Relaxed structures from a DFT study of these cases:
- an O vacancy with added H near the interface of Si4O5N2 on Si(001)
- an O vacancy near the interface of Si4O5N2 on Si(001)

They can include metastable forms and reference structures, such as a clean host or a free molecule. Learned potentials proposed many of the starting structures, and made any amorphous part.

A periodic cell (H7N22O53Si154, net moment 1 μB), relaxed in r2SCAN:
236
Lattice="11.5491 0 0 0 11.5491 0 -0.5436 -0.5228 28.8671" pbc="T T T"
O 10.9 7.312 0.165
O 3.299 11.326 0.321
O 0.389 11.351 0.293
Si 10.294 11.423 0.488
Si 2.189 3.557 0.634
Si 9.288 3.854 0.585
O 5.144 6.027 0.589
Si 4.566 7.537 0.65
Si 4.942 11.256 0.623
Si 5.197 3.289 0.82
Si 9.455 7.455 1.005
Si 2.265 7.588 1.011
Si 1.839 11.351 1.114
Si 9.554 1.791 1.808
O 5.55 8.075 1.833
Si 5.463 5.239 2.036
Si 1.782 5.522 2.01
Si 9.542 9.587 1.957
Si 5.482 1.461 2.129
Si 1.829 1.83 2.22
Si 9.359 5.526 2.238
Si 5.528 9.665 2.283
Si 1.811 9.423 2.373
Si 7.578 1.721 3.261
Si 11.348 1.859 3.406
Si 7.374 5.61 3.425
Si 11.394 5.558 3.422
Si 7.609 9.656 3.389
Si 3.637 5.558 3.499
Si 11.331 9.456 3.507
Si 3.69 1.726 3.621
Si 3.682 9.566 3.735
Si 7.491 3.649 4.734
Si 7.49 7.614 4.707
Si 7.578 -0.064 4.818
Si 11.35 7.498 4.806
Si 11.36 11.448 4.778
Si 3.694 3.684 4.91
Si 11.373 3.702 4.855
Si 3.692 7.511 4.868
Si 3.637 11.449 5.045
Si 9.403 7.529 6.132
Si 9.476 -0.108 6.188
Si 1.742 3.68 6.233
Si 5.639 3.668 6.215
Si 9.411 3.697 6.161
Si 1.731 7.532 6.181
Si 5.632 7.555 6.184
Si 1.665 11.434 6.249
Si 5.652 11.426 6.22
Si 5.647 5.624 7.55
Si 9.417 5.627 7.537
Si 1.708 9.473 7.53
Si 5.614 9.481 7.549
Si 9.445 9.475 7.504
Si 1.723 1.779 7.611
Si 5.625 1.764 7.596
Si 9.455 1.789 7.568
Si 1.744 5.626 7.573
Si 3.678 1.751 8.923
Si 7.54 1.752 8.944
Si 3.697 5.631 8.913
Si 7.533 5.626 8.947
Si 11.354 5.63 8.922
Si 3.647 9.493 8.869
Si 7.539 9.483 8.903
Si 11.358 9.481 8.899
Si 11.365 1.776 8.958
Si -0.172 -0.167 10.309
Si 3.661 -0.173 10.284
Si 7.53 -0.172 10.318
Si -0.172 3.695 10.291
Si 3.687 3.677 10.261
Si 7.529 3.676 10.274
Si -0.17 7.583 10.27
Si 3.663 7.593 10.252
Si 7.536 7.58 10.277
Si 9.445 3.644 11.619
Si 1.772 3.66 11.635
Si 5.606 3.676 11.625
Si 9.468 7.602 11.627
Si 5.587 7.655 11.606
Si 1.765 -0.178 11.686
Si 5.571 -0.174 11.659
Si 9.463 -0.168 11.684
Si 1.752 7.555 11.655
Si 9.495 5.615 12.847
Si 5.556 5.687 12.84
Si 5.573 1.744 13.009
Si 9.449 1.753 13.046
Si 1.764 5.585 12.969
Si 1.748 1.752 13.051
Si 1.807 9.456 13.081
Si 5.617 9.513 13.116
Si 9.46 9.482 13.085
Si 7.53 5.782 14.046
Si -0.204 5.453 14.265
Si 3.718 5.656 14.297
Si -0.182 1.7 14.433
Si 7.49 1.726 14.374
Si 3.68 1.787 14.42
Si -0.138 9.404 14.416
Si 3.711 9.446 14.534
Si 7.561 9.621 14.517
Si 7.343 3.861 15.28
Si -0.089 7.361 15.583
Si 7.545 7.552 15.605
Si 3.643 3.773 15.722
Si -0.18 -0.241 15.81
Si 3.721 -0.111 15.821
Si -0.263 3.602 15.822
Si 3.742 7.448 15.868
Si 7.629 -0.01 16.049
Si 9.076 3.868 16.749
Si 5.635 4.438 16.794
Si 9.508 7.095 16.798
Si 1.741 6.732 16.916
Si 5.784 6.79 16.947
Si 1.729 4.293 17.023
Si 1.737 0.145 17.056
H 1.725 1.644 17.073
Si 5.583 -0.028 17.289
N 9.284 5.437 17.418
Si 9.685 -0.038 17.475
O 8.313 2.766 17.776
O 5.365 10.11 18.17
O 6.05 3.952 18.345
H 1.551 7.322 18.255
N 5.66 1.345 18.423
N 9.812 7.631 18.447
O 10.247 1.135 18.515
O 1.997 3.698 18.539
O 6.269 6.963 18.511
O 9.485 10.234 18.462
Si 6.912 2.599 18.602
Si 9.697 5.995 18.96
Si 1.834 -0.046 19.407
Si 9.393 8.943 19.438
O 11.108 5.385 19.469
O 3.346 8.714 19.49
Si 4.422 9.951 19.5
N 3.565 -0.089 19.594
Si 4.547 1.327 19.786
Si 7.129 7.054 19.886
Si 10.857 1.369 20.02
N 1.038 1.507 19.959
Si 1.931 3.041 20.025
N 7.794 8.656 20.001
O 7.416 2.312 20.104
N 8.472 5.914 20.129
N 1.194 10.068 20.223
N 3.49 2.526 20.569
O 1.329 7.061 20.611
Si 2.092 8.561 20.577
O 7.546 -0.314 20.791
Si 0.429 5.672 20.814
O 10.334 9.087 20.803
O 5.395 9.69 20.77
O 10.537 0.061 20.906
O 10.146 2.559 20.874
H 6.136 6.838 20.938
O 1.33 4.285 20.975
Si 6.998 9.734 21.049
Si 7.056 1.177 21.228
Si -0.178 10.279 21.246
N 5.375 1.16 21.341
Si 9.001 5.642 21.738
N 10.739 5.865 22.032
H 2.913 0.516 22.082
Si 3.886 1.612 22.07
O 8.611 4.156 22.248
Si 9.26 2.678 22.256
O 8.017 1.639 22.443
O 8.088 6.697 22.56
O 7.288 9.268 22.588
O 0.384 10.469 22.763
Si 7.214 7.82 23.316
O 5.627 7.429 23.369
O 10.197 2.43 23.543
O 3.95 2.052 23.64
Si 10.956 6.171 23.719
H 1.235 4.717 23.756
O 10.807 7.758 24.067
Si 0.971 10.94 24.225
H 7.067 4.398 24.33
N 0.856 5.471 24.314
O 3.216 8.103 24.341
O 2.496 -0.045 24.366
O 9.641 5.551 24.461
Si 4.694 7.519 24.69
O 0.073 0.615 24.766
Si 3.573 1.053 24.912
N 7.827 7.762 24.917
Si 10.457 1.705 24.964
N 0.868 9.506 25.146
N 7.102 4.965 25.165
Si 8.377 6.099 25.319
Si 10.895 8.773 25.34
O 4.899 0.275 25.422
O 4.588 6.034 25.373
O 9.779 9.937 25.414
Si 2.188 8.523 25.547
O 9.167 0.942 25.582
N 5.369 8.625 25.822
O 10.899 2.857 25.993
Si 1.343 5.568 25.971
Si 7.049 8.84 26.034
N 7.259 10.561 26.019
O 3.023 1.972 26.124
Si 5.726 5.155 26.164
O 1.797 7.098 26.217
Si 8.885 11.033 26.229
O 2.473 4.49 26.4
Si 5.92 -0.074 26.652
O 10.858 7.938 26.719
O 2.955 9.399 26.656
N 5.094 3.682 26.79
N 8.861 6.165 26.945
Si 3.399 3.301 27.01
N 0.003 5.286 27.021
Si 4.447 9.109 27.174
O 6.479 1.305 27.297
Si -0.411 3.653 27.368
O 6.284 6.043 27.415
Si 10.448 6.534 27.428
O 7.446 8.391 27.552
O 9.223 11.029 27.821
Si 6.081 2.763 27.921
Si 7.616 6.804 27.948
N 5.096 10.544 27.882
O 0.729 2.839 28.165
O 4.363 7.893 28.218
O 9.92 3.653 28.398
O 7.449 3.444 28.451
H 1.203 7.316 28.524
N 3.19 2.99 28.724

A periodic cell (H7N22O53Si154, charge -1), relaxed in r2SCAN:
236
Lattice="11.5491 0 0 0 11.5491 0 -0.5436 -0.5228 28.8671" pbc="T T T"
O 10.903 7.304 0.158
O 0.394 11.342 0.293
O 3.306 11.318 0.324
Si 10.299 11.417 0.492
Si 2.194 3.553 0.634
Si 9.294 3.849 0.589
O 5.155 6.019 0.592
Si 4.949 11.25 0.626
Si 4.576 7.529 0.65
Si 5.201 3.285 0.82
Si 9.46 7.448 1.001
Si 2.276 7.577 1.014
Si 1.845 11.343 1.116
Si 9.563 1.784 1.812
O 5.563 8.068 1.83
Si 5.472 5.231 2.04
Si 1.791 5.512 2.015
Si 9.55 9.577 1.959
Si 5.49 1.456 2.128
Si 1.838 1.822 2.219
Si 9.364 5.521 2.24
Si 5.538 9.657 2.286
Si 1.821 9.413 2.374
Si 7.587 1.711 3.265
Si 11.359 1.847 3.409
Si 11.402 5.546 3.424
Si 7.383 5.598 3.432
Si 7.618 9.644 3.394
Si 3.647 5.545 3.504
Si 11.342 9.441 3.508
Si 3.699 1.715 3.622
Si 3.692 9.553 3.737
Si 7.502 3.636 4.741
Si 7.501 7.601 4.714
Si 7.59 -0.076 4.823
Si 11.363 7.484 4.809
Si 11.374 11.432 4.778
Si 3.707 3.67 4.917
Si 11.384 3.689 4.859
Si 3.704 7.498 4.873
Si 3.65 11.436 5.047
Si 9.418 7.512 6.136
Si 1.753 3.665 6.239
Si 5.651 3.652 6.225
Si 9.424 3.681 6.168
Si 1.743 7.516 6.187
Si 5.644 7.54 6.191
Si 5.664 11.412 6.226
Si 9.492 11.423 6.189
Si 1.678 11.418 6.252
Si 9.432 5.611 7.545
Si 1.723 9.457 7.536
Si 9.464 9.457 7.507
Si 5.641 1.746 7.607
Si 1.737 1.761 7.615
Si 9.474 1.767 7.571
Si 1.757 5.611 7.581
Si 5.661 5.608 7.56
Si 5.627 9.465 7.556
Si 3.69 1.733 8.931
Si 7.563 1.723 8.948
Si 3.71 5.615 8.924
Si 11.369 5.614 8.932
Si 3.661 9.475 8.877
Si 7.559 9.46 8.904
Si 11.375 9.462 8.908
Si -0.168 1.757 8.966
Si 7.549 5.605 8.957
Si -0.154 -0.187 10.318
Si 7.556 3.647 10.273
Si -0.153 3.676 10.299
Si 3.7 3.659 10.27
Si -0.151 7.567 10.284
Si 3.677 7.577 10.265
Si 7.555 7.562 10.286
Si 7.554 11.345 10.325
Si 3.674 11.357 10.294
Si 5.633 3.645 11.613
Si 9.465 3.629 11.629
Si 5.606 7.631 11.614
Si 9.486 7.582 11.64
Si 1.779 -0.2 11.701
Si 5.591 -0.207 11.659
Si 9.485 -0.199 11.699
Si 1.785 3.649 11.65
Si 1.769 7.534 11.674
Si 5.578 5.65 12.825
Si 9.532 5.598 12.864
Si 5.592 1.714 12.997
Si 9.467 1.73 13.048
Si 1.784 5.568 12.996
Si 1.761 1.735 13.06
Si 1.818 9.436 13.105
Si 5.623 9.489 13.13
Si 9.492 9.453 13.114
Si 7.55 5.766 14.031
Si -0.175 5.464 14.309
Si 3.753 5.629 14.297
Si -0.173 1.683 14.443
Si 7.504 1.714 14.37
Si 3.708 1.759 14.411
Si -0.111 9.346 14.468
Si 7.574 9.604 14.521
Si 3.721 9.401 14.559
Si 7.364 3.85 15.273
Si 7.565 7.53 15.596
Si 3.677 3.735 15.708
Si 0.03 7.321 15.691
Si -0.169 -0.263 15.821
Si 3.718 -0.132 15.822
Si -0.231 3.589 15.826
Si 3.712 7.385 15.872
Si 7.63 -0.015 16.052
Si 9.101 3.862 16.736
Si 5.657 4.436 16.779
Si 9.542 7.102 16.781
Si 5.783 6.791 16.922
Si 1.776 4.306 16.978
Si 1.739 0.145 17.076
H 1.731 1.641 17.054
Si 1.821 6.687 17.123
Si 5.575 -0.016 17.292
N 9.274 5.438 17.4
Si 9.688 -0.034 17.48
O 8.333 2.765 17.774
O 5.341 10.14 18.189
O 6.077 3.966 18.339
N 5.662 1.366 18.42
H 0.774 8.588 18.421
O 10.255 1.127 18.537
O 2.027 3.668 18.495
O 6.261 6.968 18.496
N 9.755 7.633 18.454
O 9.448 10.246 18.47
Si 6.928 2.607 18.593
Si 9.654 5.995 18.944
Si 1.823 0.036 19.442
O 3.228 8.791 19.363
Si 9.363 8.954 19.441
O 11.062 5.389 19.459
Si 4.345 9.974 19.484
N 3.554 -0.031 19.601
Si 1.609 8.559 19.616
Si 4.546 1.37 19.781
Si 7.104 7.053 19.875
Si 10.851 1.397 20.041
N 1.026 1.574 19.988
Si 1.937 3.107 20.004
N 7.769 8.657 20.019
O 7.425 2.308 20.098
N 8.441 5.906 20.127
N 1.201 10.175 20.272
O 1.234 7.204 20.544
N 3.489 2.575 20.573
O 5.32 9.652 20.748
O 7.487 -0.322 20.799
Si 0.418 5.76 20.752
O 10.344 9.123 20.78
O 10.13 2.597 20.876
O 1.362 4.396 20.922
H 6.111 6.834 20.929
O 10.528 0.111 20.965
Si 6.926 9.726 21.038
Si 7.042 1.185 21.225
N 5.364 1.197 21.344
Si -0.177 10.318 21.26
Si 8.999 5.655 21.726
N 10.74 5.902 22.011
H 2.888 0.566 22.083
Si 3.873 1.651 22.063
Si 9.249 2.691 22.256
O 8.614 4.176 22.269
O 8.008 1.647 22.438
O 8.086 6.71 22.557
O 7.217 9.271 22.585
O 0.357 10.47 22.795
Si 7.194 7.819 23.305
O 5.615 7.398 23.376
O 10.185 2.426 23.546
O 3.947 2.068 23.646
H 1.313 4.819 23.699
Si 10.959 6.189 23.698
O 10.806 7.774 24.066
Si 0.966 10.947 24.235
H 7.062 4.415 24.315
N 0.853 5.483 24.308
O 3.21 8.101 24.347
O 2.494 -0.04 24.369
O 9.651 5.566 24.455
Si 4.687 7.513 24.694
O 0.076 0.624 24.791
Si 3.573 1.06 24.906
N 7.821 7.768 24.906
Si 10.45 1.708 24.966
N 7.104 4.972 25.158
N 0.871 9.514 25.164
Si 8.38 6.108 25.304
Si 10.897 8.778 25.34
O 4.897 0.278 25.42
O 4.582 6.031 25.388
O 9.778 9.94 25.42
O 9.162 0.943 25.589
Si 2.186 8.524 25.557
N 5.367 8.623 25.82
O 10.884 2.86 25.998
Si 1.344 5.569 25.962
Si 7.048 8.84 26.027
N 7.258 10.561 26.019
O 3.026 1.971 26.128
Si 5.731 5.154 26.163
O 1.803 7.096 26.227
Si 8.883 11.033 26.234
O 2.474 4.49 26.395
Si 5.918 -0.075 26.649
O 10.861 7.94 26.719
O 2.958 9.395 26.666
N 5.099 3.68 26.789
N 8.863 6.17 26.933
Si 3.401 3.303 27.008
N 0.004 5.286 27.011
Si 4.451 9.105 27.177
O 6.478 1.302 27.296
Si -0.41 3.656 27.367
O 6.29 6.038 27.417
Si 10.449 6.533 27.42
O 7.446 8.389 27.545
O 9.222 11.026 27.826
Si 6.084 2.761 27.922
Si 7.621 6.804 27.942
N 5.1 10.541 27.883
O 0.733 2.842 28.162
O 4.372 7.886 28.218
O 7.458 3.435 28.449
O 9.928 3.663 28.407
H 1.211 7.3 28.528
N 3.195 2.99 28.723

A periodic cell (H7N22O53Si154, net moment 1 μB), relaxed in r2SCAN:
236
Lattice="11.5491 0 0 0 11.5491 0 -0.5436 -0.5228 28.8671" pbc="T T T"
O 10.904 7.304 0.156
O 0.394 11.348 0.293
O 3.303 11.324 0.321
Si 10.298 11.418 0.488
Si 2.192 3.554 0.634
Si 9.292 3.849 0.581
O 5.149 6.023 0.59
Si 4.946 11.252 0.623
Si 4.57 7.533 0.65
Si 5.198 3.285 0.818
Si 9.461 7.449 0.999
Si 2.27 7.585 1.011
Si 1.844 11.349 1.114
Si 9.558 1.787 1.807
O 5.552 8.071 1.835
Si 5.468 5.234 2.035
Si 1.786 5.519 2.011
Si 9.547 9.581 1.954
Si 5.485 1.458 2.128
Si 1.834 1.827 2.22
Si 9.364 5.522 2.234
Si 5.532 9.662 2.284
Si 1.816 9.421 2.374
Si 7.582 1.718 3.26
Si 11.352 1.856 3.405
Si 7.38 5.606 3.423
Si 11.398 5.555 3.421
Si 7.613 9.652 3.388
Si 3.642 5.554 3.499
Si 11.335 9.452 3.507
Si 3.694 1.723 3.621
Si 3.686 9.564 3.736
Si 7.495 3.646 4.734
Si 7.494 7.61 4.706
Si 7.581 -0.067 4.818
Si 11.354 7.495 4.805
Si 11.363 11.445 4.777
Si 3.698 3.681 4.912
Si 11.376 3.699 4.855
Si 3.696 7.508 4.868
Si 3.641 11.447 5.047
Si 9.407 7.527 6.132
Si 9.479 -0.11 6.189
Si 1.744 3.678 6.233
Si 5.643 3.666 6.216
Si 9.414 3.695 6.162
Si 1.734 7.53 6.181
Si 5.636 7.553 6.184
Si 5.656 11.425 6.222
Si 1.667 11.432 6.25
Si 9.42 5.625 7.538
Si 1.71 9.47 7.53
Si 9.448 9.473 7.505
Si 1.725 1.777 7.612
Si 5.629 1.763 7.6
Si 9.458 1.787 7.57
Si 1.746 5.625 7.574
Si 5.65 5.622 7.551
Si 5.617 9.478 7.551
Si 3.68 1.751 8.925
Si 7.545 1.751 8.949
Si 3.699 5.63 8.914
Si 7.536 5.625 8.949
Si 11.356 5.629 8.922
Si 3.649 9.491 8.869
Si 7.543 9.481 8.904
Si 11.361 9.479 8.9
Si 11.367 1.776 8.96
Si -0.17 -0.169 10.31
Si 3.661 -0.174 10.284
Si 7.534 -0.175 10.321
Si -0.17 3.696 10.293
Si 3.688 3.678 10.264
Si 7.534 3.678 10.279
Si -0.168 7.583 10.272
Si 3.664 7.592 10.254
Si 7.538 7.578 10.28
Si 9.45 3.649 11.626
Si 1.772 3.664 11.64
Si 5.608 3.676 11.626
Si 9.471 7.601 11.631
Si 5.588 7.653 11.608
Si 1.765 -0.178 11.688
Si 5.572 -0.177 11.657
Si 9.467 -0.171 11.688
Si 1.753 7.554 11.657
Si 5.556 5.687 12.842
Si 9.503 5.619 12.861
Si 5.573 1.741 13.005
Si 9.451 1.754 13.046
Si 1.764 5.589 12.977
Si 1.746 1.754 13.052
Si 1.807 9.455 13.084
Si 5.617 9.511 13.116
Si 9.464 9.478 13.09
Si 7.531 5.782 14.046
Si -0.192 5.465 14.29
Si 3.714 5.659 14.306
Si -0.184 1.702 14.435
Si 7.49 1.724 14.37
Si 3.68 1.788 14.416
Si -0.134 9.403 14.425
Si 3.71 9.447 14.536
Si 7.56 9.622 14.516
Si 7.339 3.857 15.275
Si -0.073 7.376 15.623
Si 7.542 7.553 15.603
Si 3.646 3.771 15.722
Si -0.184 -0.239 15.81
Si 3.716 -0.107 15.818
Si -0.265 3.602 15.829
Si 3.744 7.454 15.877
Si 7.628 -0.01 16.047
Si 9.068 3.863 16.744
Si 5.636 4.437 16.793
Si 9.499 7.098 16.799
Si 1.762 6.709 16.921
Si 5.784 6.789 16.946
Si 1.731 4.283 17.021
Si 1.733 0.145 17.054
H 1.72 1.644 17.069
Si 5.58 -0.025 17.279
N 9.263 5.437 17.407
Si 9.68 -0.046 17.476
O 8.308 2.763 17.776
O 5.364 10.108 18.152
O 6.047 3.95 18.344
N 5.654 1.341 18.421
O 10.24 1.126 18.517
O 2.002 3.677 18.53
O 6.258 6.96 18.513
N 9.801 7.62 18.453
O 9.48 10.224 18.461
Si 6.906 2.595 18.601
Si 9.676 5.982 18.952
Si 1.827 -0.058 19.402
O 3.324 8.714 19.425
Si 9.384 8.935 19.44
O 11.077 5.346 19.454
Si 4.411 9.939 19.472
N 3.558 -0.099 19.586
Si 4.541 1.317 19.784
Si 7.118 7.047 19.887
Si 10.853 1.362 20.021
N 1.033 1.498 19.958
Si 1.927 3.034 20.02
N 7.785 8.648 20.001
O 7.409 2.307 20.103
N 8.456 5.902 20.125
N 1.182 10.051 20.206
O 1.293 7.07 20.493
Si 2.079 8.547 20.506
N 3.485 2.518 20.569
O 5.377 9.668 20.747
O 7.531 -0.323 20.788
Si 0.42 5.677 20.771
O 10.324 9.081 20.806
O 10.535 0.055 20.91
O 10.142 2.552 20.873
H 6.125 6.832 20.94
O 1.331 4.296 20.952
Si 6.979 9.725 21.041
Si 7.049 1.17 21.226
Si -0.18 10.27 21.238
N 5.369 1.15 21.339
Si 9.002 5.641 21.73
H 2.627 8.611 21.865
N 10.745 5.875 22.011
H 2.906 0.509 22.082
Si 3.881 1.604 22.068
O 8.618 4.155 22.246
Si 9.256 2.673 22.254
O 8.012 1.635 22.439
O 8.089 6.699 22.552
O 7.265 9.264 22.582
O 0.399 10.45 22.752
Si 7.209 7.815 23.31
O 5.624 7.414 23.37
O 10.193 2.425 23.542
O 3.947 2.044 23.638
H 1.249 4.729 23.738
Si 10.961 6.173 23.703
O 10.81 7.76 24.054
Si 0.977 10.928 24.216
H 7.065 4.396 24.32
N 0.859 5.472 24.303
O 3.219 8.095 24.349
O 2.501 -0.056 24.365
O 9.646 5.553 24.446
O 0.074 0.604 24.747
Si 4.698 7.51 24.694
Si 3.575 1.045 24.911
N 7.828 7.758 24.91
Si 10.461 1.696 24.958
N 0.873 9.499 25.144
N 7.105 4.961 25.158
Si 8.381 6.095 25.308
Si 10.897 8.767 25.332
O 4.904 0.269 25.419
O 4.591 6.025 25.377
O 9.782 9.931 25.411
O 9.173 0.935 25.582
Si 2.19 8.515 25.553
N 5.372 8.619 25.822
O 10.911 2.843 25.988
Si 1.345 5.56 25.962
Si 7.054 8.835 26.03
N 7.263 10.555 26.017
O 3.026 1.962 26.124
Si 5.731 5.146 26.162
O 1.8 7.089 26.22
Si 8.889 11.026 26.228
O 2.474 4.479 26.389
Si 5.924 -0.079 26.65
O 10.861 7.928 26.709
O 2.958 9.391 26.662
N 5.098 3.673 26.787
N 8.865 6.158 26.935
Si 3.401 3.295 27.006
N 0.005 5.276 27.011
Si 4.452 9.104 27.175
O 6.483 1.299 27.295
Si -0.407 3.644 27.362
O 6.29 6.034 27.413
Si 10.451 6.524 27.42
O 7.453 8.383 27.546
O 9.228 11.022 27.82
Si 6.083 2.756 27.92
Si 7.622 6.796 27.942
N 5.1 10.54 27.882
O 0.73 2.834 28.167
O 4.372 7.887 28.218
O 9.919 3.645 28.386
O 7.45 3.439 28.452
H 1.205 7.31 28.524
N 3.192 2.988 28.721

A periodic cell (H7N22O53Si154, charge -3), relaxed in r2SCAN:
236
Lattice="11.5491 0 0 0 11.5491 0 -0.5436 -0.5228 28.8671" pbc="T T T"
O 10.878 7.327 0.112
O 0.406 11.346 0.255
O 3.288 11.322 0.303
Si 9.275 3.817 0.523
Si 10.311 11.413 0.496
O 5.097 6.029 0.575
Si 4.536 7.547 0.636
Si 4.93 11.26 0.626
Si 2.166 3.563 0.685
Si 5.144 3.272 0.832
Si 9.457 7.47 1.005
Si 2.25 7.596 1.035
Si 1.837 11.357 1.114
Si 9.555 1.783 1.79
O 5.566 8.092 1.773
Si 5.454 5.236 2.017
Si 1.79 5.53 2.04
Si 9.562 9.595 1.969
Si 5.479 1.453 2.132
Si 1.829 1.827 2.24
Si 9.399 5.505 2.18
Si 5.548 9.671 2.266
Si 1.82 9.441 2.391
Si 7.584 1.73 3.239
Si 11.344 1.857 3.404
Si 7.4 5.603 3.373
Si 11.398 5.569 3.424
Si 7.624 9.655 3.384
Si 3.657 5.571 3.508
Si 11.344 9.468 3.529
Si 3.698 1.731 3.63
Si 3.709 9.577 3.731
Si 7.497 3.661 4.724
Si 7.52 7.606 4.696
Si 7.599 -0.055 4.812
Si 11.363 7.507 4.824
Si 11.375 11.46 4.802
Si 3.707 3.695 4.917
Si 11.379 3.709 4.853
Si 3.712 7.529 4.88
Si 3.666 11.455 5.057
Si 9.42 7.547 6.147
Si 5.682 -0.105 6.232
Si 9.487 -0.096 6.204
Si 1.752 3.699 6.236
Si 5.656 3.697 6.22
Si 9.419 3.715 6.16
Si 1.751 7.554 6.192
Si 5.664 7.574 6.183
Si 1.692 -0.105 6.263
Si 5.663 5.647 7.55
Si 9.451 5.644 7.535
Si 1.74 9.487 7.548
Si 9.465 9.492 7.517
Si 1.752 1.8 7.616
Si 5.652 1.792 7.602
Si 9.475 1.812 7.572
Si 1.767 5.646 7.572
Si 5.648 9.499 7.557
Si 3.708 1.78 8.935
Si -0.164 5.658 8.925
Si 3.72 5.661 8.921
Si 7.562 5.66 8.938
Si -0.164 9.506 8.915
Si 3.683 9.512 8.89
Si 7.568 9.514 8.927
Si -0.16 1.802 8.962
Si 7.566 1.787 8.958
Si -0.14 -0.135 10.324
Si 3.698 -0.145 10.304
Si 7.561 -0.135 10.342
Si -0.127 3.73 10.295
Si 3.721 3.712 10.275
Si 7.566 3.725 10.279
Si -0.136 7.609 10.287
Si 3.696 7.613 10.279
Si 7.57 7.601 10.292
Si 5.646 3.735 11.63
Si 9.489 3.706 11.62
Si 9.504 7.635 11.64
Si 5.626 7.673 11.623
Si 1.799 -0.142 11.702
Si 5.604 -0.132 11.685
Si 9.501 -0.125 11.703
Si 1.807 3.698 11.65
Si 1.786 7.585 11.671
Si 5.584 5.725 12.888
Si 9.55 5.661 12.884
Si 5.616 1.813 13.009
Si 9.504 1.82 13.04
Si 1.803 5.621 12.995
Si 1.796 1.794 13.066
Si 1.847 9.488 13.091
Si 5.666 9.536 13.122
Si 9.502 9.514 13.095
Si 7.575 5.819 14.076
Si -0.147 5.518 14.321
Si -0.139 1.769 14.447
Si 7.55 1.794 14.36
Si 3.735 1.895 14.431
Si 3.736 5.721 14.358
Si -0.097 9.42 14.432
Si 3.762 9.471 14.539
Si 7.608 9.64 14.535
Si 7.39 3.903 15.319
Si 7.599 7.574 15.649
Si 3.83 -0.043 15.749
Si -0.005 7.412 15.669
Si -0.146 -0.199 15.783
Si 3.647 3.863 15.814
Si -0.186 3.666 15.87
Si 3.712 7.505 15.929
Si 7.705 0.047 16.005
Si 9.143 3.87 16.768
Si 5.682 4.494 16.83
Si 9.569 7.073 16.837
Si 1.83 0.265 16.887
H 1.794 1.765 16.927
Si 5.791 6.846 16.94
Si 5.682 0.096 17.231
Si 1.746 4.488 17.165
Si 1.74 7.022 17.224
Si 9.715 -0.079 17.459
N 9.377 5.416 17.471
O 8.373 2.794 17.818
O 5.604 10.26 18.146
N 5.689 1.454 18.387
O 6.138 4.04 18.393
O 9.501 10.168 18.421
O 6.285 7.007 18.511
N 9.88 7.579 18.493
O 10.196 1.064 18.556
Si 6.963 2.656 18.625
O 1.97 3.78 18.654
Si 9.768 5.957 19.029
O 3.485 8.858 19.008
Si 1.89 -0.026 19.167
Si 4.519 10.028 19.346
Si 9.457 8.904 19.437
N 3.618 -0.045 19.476
Si 1.93 8.416 19.489
O 11.15 5.343 19.617
Si 4.564 1.367 19.736
N 1.038 1.4 19.823
N 1.198 10.071 19.787
Si 7.159 7.031 19.869
Si 10.87 1.258 20.032
Si 1.872 2.905 20.023
N 7.863 8.613 20.02
O 7.437 2.28 20.124
N 8.466 5.861 20.137
N 3.464 2.489 20.561
O 10.472 9 20.744
O 5.39 9.641 20.671
O 7.535 -0.37 20.762
O 10.659 -0.055 20.941
O 10.105 2.412 20.906
H 6.162 6.832 20.923
H 1.671 7.066 20.944
Si 6.985 9.677 21.008
O 1.008 3.744 21.123
Si 0.321 5.234 21.085
Si 0.035 10.165 21.052
Si 7.045 1.117 21.207
N 5.37 1.141 21.301
O 1.534 6.198 21.497
Si 8.863 5.501 21.762
H 2.925 0.425 22.038
Si 3.866 1.548 22.028
N 10.552 5.614 22.137
O 8.427 4.008 22.215
Si 9.194 2.58 22.259
O 7.99 1.499 22.462
O 0.731 10.297 22.535
O 7.977 6.56 22.617
O 7.222 9.186 22.557
Si 7.139 7.751 23.31
O 5.55 7.38 23.372
O 3.918 1.993 23.602
O 10.107 2.447 23.577
H 1.532 5.654 23.66
Si 10.84 6.111 23.749
O 10.62 7.733 23.945
Si 1.015 10.821 24.063
N 0.788 5.52 24.346
O 3.149 8.039 24.343
O 2.49 -0.103 24.378
H 7.003 4.351 24.374
O -0.005 0.463 24.459
O 9.595 5.49 24.588
Si 4.636 7.492 24.701
Si 3.549 1.026 24.893
Si 10.498 1.613 24.899
N 7.747 7.727 24.919
N 0.811 9.414 25.036
N 7.031 4.937 25.197
Si 10.821 8.706 25.237
O 4.891 0.278 25.408
O 4.532 6.019 25.405
Si 8.296 6.073 25.357
O 9.727 9.878 25.401
O 9.229 0.889 25.607
Si 2.125 8.468 25.551
N 5.305 8.633 25.803
O -0.445 2.678 25.947
Si 1.286 5.547 25.991
Si 6.989 8.831 26.027
N 7.236 10.553 26.014
O 2.992 1.951 26.1
Si 5.665 5.14 26.201
Si 8.876 10.988 26.238
O 1.815 7.055 26.294
O 2.414 4.462 26.419
Si 5.901 -0.073 26.648
O 10.833 7.826 26.591
O 2.884 9.41 26.615
N 5.04 3.662 26.802
Si 3.348 3.273 27.015
N -0.08 5.207 26.982
N 8.777 6.156 26.978
Si 4.376 9.128 27.154
O 6.469 1.306 27.288
Si -0.43 3.55 27.31
O 6.224 6.049 27.436
Si 10.386 6.479 27.39
O 7.375 8.391 27.548
O 9.215 10.961 27.824
Si 6.025 2.745 27.943
N 5.05 10.551 27.858
Si 7.553 6.815 27.985
O 9.77 3.466 28.155
O 4.288 7.904 28.187
O 0.659 2.842 28.252
O 7.356 3.468 28.504
H 1.163 7.324 28.557
N 3.142 2.962 28.721
